Relaxed surfaces of W3Ta2Ge2Si8 (I4/mmm)

Miller indices refer to the conventional cell with roughly a = 3.2 Å, c = 40.1 Å. A slab's termination, or an adsorbate's site, needn't be the most stable one. Unless it was free, the lattice is the bulk crystal's, which may come from another functional.

A (001) slab (2 Ge, 8 Si, 2 Ta and 3 W atoms), relaxed in r2SCAN+rVV10:
15
Lattice="3.2434 0 0 0 3.2434 0 0 0 33.4722" pbc="T T F"
Ge 0 0 7.489
Ta 1.622 1.622 8.889
Si 0 0 10.214
Si 1.622 1.622 11.535
W 0 0 12.851
Si 1.622 1.622 14.122
Si 0 0 15.451
W 1.622 1.622 16.736
Si 0 0 18.021
Si 1.622 1.622 19.35
W 0 0 20.621
Si 1.622 1.622 21.937
Si 0 0 23.258
Ta 1.622 1.622 24.583
Ge 0 0 25.983
